Relaxed crystal structures

AlZrTaO6 (P42nm), relaxed in r2SCAN:
{"group": "P4_2nm", "cell": {"a": 4.668, "c": 9.171}, "sites": [["Al", "2a", 0, 0, 0], ["Zr", "2a", 0, 0, 0.3307], ["Ta", "2a", 0, 0, 0.666], ["O", "4c", 0.1974, 0.1974, 0.1551], ["O", "4c", 0.1849, 0.1849, 0.8398], ["O", "4c", 0.2046, 0.2046, 0.5105]]}

AlTiNbO6 (Pc), relaxed in r2SCAN:
{"group": "Pn", "cell": {"a": 4.584, "b": 4.588, "c": 8.874, "beta": 90.13}, "sites": [["Al", "2a", 0, 0.2424, 0], ["Ti", "2a", -0.0043, 0.2085, 0.331], ["Nb", "2a", 0.007, 0.2905, 0.6651], ["O", "2a", 0.188, 0.436, 0.1617], ["O", "2a", 0.8043, 0.0564, 0.1619], ["O", "2a", 0.1936, 0.4423, 0.8399], ["O", "2a", 0.8033, 0.0573, 0.8378], ["O", "2a", 0.2012, 0.4519, 0.4961], ["O", "2a", 0.7987, 0.0523, 0.5003]]}

AlTiTaO6 (Pc), relaxed in r2SCAN:
{"group": "Pn", "cell": {"a": 4.575, "b": 4.575, "c": 8.867, "beta": 90.01}, "sites": [["Al", "2a", 0, 0.2494, 0], ["Ti", "2a", -0.0019, 0.2374, 0.331], ["Ta", "2a", 0.0015, 0.261, 0.6661], ["O", "2a", 0.1907, 0.4405, 0.1623], ["O", "2a", 0.8075, 0.0574, 0.1623], ["O", "2a", 0.1955, 0.4456, 0.8383], ["O", "2a", 0.8046, 0.0549, 0.8377], ["O", "2a", 0.2013, 0.4512, 0.4983], ["O", "2a", 0.7994, 0.0495, 0.4992]]}

GaZrNbO6 (P42nm), relaxed in r2SCAN:
{"group": "P4_2nm", "cell": {"a": 4.725, "c": 9.3}, "sites": [["Ga", "2a", 0, 0, 0], ["Zr", "2a", 0, 0, 0.3309], ["Nb", "2a", 0, 0, 0.6649], ["O", "4c", 0.2004, 0.2004, 0.16], ["O", "4c", 0.1879, 0.1879, 0.8346], ["O", "4c", 0.1986, 0.1986, 0.5099]]}
